Relaxed structures: GdBiO4

In GdBiO4, one Bi atom in 4 was replaced by Sn or Sb. All runs used one cell of 24 atoms, in which the atoms and the lattice relaxed.

GdBiO4 (C2/c), spin-polarized, relaxed in PBEsol:
{"group": "C2/c", "cell": {"a": 7.236, "b": 11.136, "c": 5.26, "beta": 130.62}, "sites": [["Bi", "4e", 0, 0.3981, 0.75], ["Gd", "4e", 0, 0.1359, 0.25], ["O", "8f", 0.1741, 0.2808, 0.6698], ["O", "8f", 0.2442, 0.473, 0.2359]]}

GdBiO4 (C2/c), spin-polarized, relaxed in r2SCAN:
{"group": "C2/c", "cell": {"a": 7.263, "b": 11.214, "c": 5.268, "beta": 130.6}, "sites": [["Bi", "4e", 0, 0.3986, 0.75], ["Gd", "4e", 0, 0.136, 0.25], ["O", "8f", 0.1711, 0.2831, 0.6675], ["O", "8f", 0.2427, 0.472, 0.2314]]}

GdBiO4 (C2/c), spin-polarized, relaxed in HSE06:
{"group": "C2/c", "cell": {"a": 7.263, "b": 11.235, "c": 5.242, "beta": 130.76}, "sites": [["Bi", "4e", 0, 0.3985, 0.75], ["Gd", "4e", 0, 0.1364, 0.25], ["O", "8f", 0.1698, 0.2852, 0.6665], ["O", "8f", 0.2416, 0.4713, 0.2252]]}

Sn substituting for Bi in GdBiO4 (C2/c), 1 in 4, spin-polarized, relaxed in PBEsol:
24
Lattice="-0.2036 -5.5407 -3.9799 -0.2036 5.5407 -3.9799 7.2011 0 -0.0339" pbc="T T T"
O 4.149 -0.287 -7.007
Sn 2.344 1.094 -6.978
O 0.539 -0.287 -6.948
O 2.16 -2.453 -5.309
O 5.753 3.129 -5.304
O 2.425 0.295 -5.062
Gd 4.235 -1.509 -4.983
Bi 0.659 -1.085 -5.015
O 6.044 0.32 -4.958
Gd 0.657 4.032 -4.993
O 6.34 -2.412 -4.705
O 2.732 3.087 -4.666
O 4.044 -3.146 -3.348
O 0.48 2.432 -3.307
Gd 6.148 -3.999 -3.015
O 0.74 -0.307 -3.039
O 4.355 -0.307 -2.957
Bi 6.148 1.123 -3.015
Gd 2.548 1.464 -2.998
O 4.615 2.432 -2.688
O 1.051 -3.146 -2.647
O 6.253 0.32 -1.071
Bi 4.437 -1.085 -0.98
O 2.671 0.295 -0.933

Sn substituting for Bi in GdBiO4 (C2/c), 1 in 4, spin-polarized, relaxed in r2SCAN:
24
Lattice="-0.2157 -5.5851 -3.9997 -0.2157 5.5851 -3.9997 7.2186 0 -0.0131" pbc="T T T"
O 4.127 -0.3 -7.052
O 0.532 -0.3 -6.957
Sn 2.329 1.061 -7.004
O 2.129 -2.449 -5.326
O 5.739 3.184 -5.335
O 2.406 0.307 -5.088
Gd 4.232 -1.517 -4.998
Bi 0.645 -1.082 -5.028
O 6.049 0.338 -4.95
Gd 0.643 4.068 -5.011
O 6.354 -2.401 -4.687
O 2.745 3.136 -4.683
O 4.02 -3.187 -3.33
O 0.455 2.421 -3.348
O 0.727 -0.322 -3.059
Gd 6.154 -4.038 -3.011
O 4.363 -0.322 -2.95
Bi 6.154 1.123 -3.011
Gd 2.545 1.483 -3.005
O 1.07 -3.187 -2.679
O 4.636 2.421 -2.661
O 6.26 0.338 -1.072
Bi 4.446 -1.082 -0.982
O 2.684 0.307 -0.921

Sn substituting for Bi in GdBiO4 (C2/c), 1 in 4, spin-polarized, relaxed in HSE06:
24
Lattice="-0.227 -5.6033 -3.9904 -0.227 5.6033 -3.9904 7.199 0 0.0085" pbc="T T T"
O 4.101 -0.306 -7.048
Sn 2.302 1.011 -6.98
O 0.504 -0.306 -6.912
O 2.092 -2.43 -5.304
O 5.706 3.222 -5.331
O 2.38 0.302 -5.071
Gd 4.202 -1.52 -4.987
Bi 0.624 -1.08 -4.996
Gd 0.629 4.083 -4.983
O 6.025 0.354 -4.907
O 2.739 3.173 -4.666
O 6.325 -2.382 -4.63
O 0.432 2.405 -3.353
O 3.966 -3.213 -3.312
O 0.71 -0.329 -3.056
Gd 6.129 -4.05 -2.985
Bi 6.129 1.121 -2.985
Gd 2.529 1.507 -2.99
O 4.349 -0.329 -2.923
O 1.093 -3.213 -2.667
O 4.626 2.405 -2.627
O 6.233 0.354 -1.064
Bi 4.435 -1.08 -0.983
O 2.679 0.302 -0.908

Sb substituting for Bi in GdBiO4 (C2/c), 1 in 4, spin-polarized, relaxed in PBEsol:
24
Lattice="-0.2251 -5.5504 -3.9897 -0.2251 5.5504 -3.9897 7.1661 0 0.0068" pbc="T T T"
O 0.577 -0.289 -6.954
O 4.01 -0.289 -7.004
Sb 2.293 1.069 -6.979
O 2.124 -2.414 -5.337
O 5.715 3.123 -5.324
O 2.399 0.367 -5.098
Bi 0.611 -1.108 -5.013
Gd 0.638 4.019 -5.02
Gd 4.174 -1.532 -4.949
O 5.99 0.297 -4.937
O 6.263 -2.427 -4.639
O 2.688 3.136 -4.632
O 3.948 -3.201 -3.298
O 0.442 2.448 -3.308
O 0.747 -0.304 -3.057
Gd 6.102 -4.028 -2.986
Bi 6.102 1.121 -2.986
Gd 2.518 1.514 -2.99
O 4.29 -0.304 -2.923
O 1.089 -3.201 -2.681
O 4.595 2.448 -2.672
Bi 4.426 -1.108 -0.967
O 6.213 0.297 -1.036
O 2.638 0.367 -0.882

Sb substituting for Bi in GdBiO4 (C2/c), 1 in 4, spin-polarized, relaxed in r2SCAN:
24
Lattice="-0.2323 -5.5848 -3.9991 -0.2323 5.5848 -3.9991 7.1886 0 0.0184" pbc="T T T"
O 0.568 -0.3 -6.954
O 4.01 -0.3 -7.029
Sb 2.289 1.068 -6.992
O 2.108 -2.405 -5.355
O 5.71 3.166 -5.334
O 2.399 0.379 -5.122
Gd 4.178 -1.543 -4.953
Bi 0.605 -1.106 -5.022
Gd 0.633 4.041 -5.031
O 6.004 0.308 -4.922
O 6.289 -2.419 -4.631
O 2.703 3.18 -4.629
O 3.942 -3.244 -3.304
O 0.424 2.438 -3.325
O 0.745 -0.315 -3.077
Gd 6.116 -4.051 -2.983
Bi 6.116 1.12 -2.983
Gd 2.522 1.524 -2.992
O 4.298 -0.315 -2.908
O 1.102 -3.244 -2.681
O 4.619 2.438 -2.66
Bi 4.438 -1.106 -0.963
O 6.228 0.308 -1.044
O 2.644 0.379 -0.862

Sb substituting for Bi in GdBiO4 (C2/c), 1 in 4, spin-polarized, relaxed in HSE06:
24
Lattice="-0.2368 -5.5934 -3.9773 -0.2368 5.5934 -3.9773 7.1842 0 0.0267" pbc="T T T"
O 4.015 -0.308 -7.007
Sb 2.28 1.07 -6.95
O 0.544 -0.308 -6.894
O 2.091 -2.387 -5.327
O 5.692 3.196 -5.303
O 2.397 0.377 -5.105
Bi 0.6 -1.103 -4.99
Gd 0.628 4.041 -4.999
Gd 4.169 -1.552 -4.924
O 5.993 0.317 -4.867
O 6.289 -2.397 -4.594
O 2.705 3.206 -4.596
O 3.934 -3.265 -3.286
O 0.413 2.415 -3.316
O 0.744 -0.322 -3.075
Gd 6.109 -4.05 -2.96
Bi 6.109 1.117 -2.96
Gd 2.516 1.533 -2.973
O 4.289 -0.322 -2.871
O 1.099 -3.265 -2.659
O 4.62 2.415 -2.63
O 6.225 0.317 -1.052
Bi 4.433 -1.103 -0.956
O 2.636 0.377 -0.84
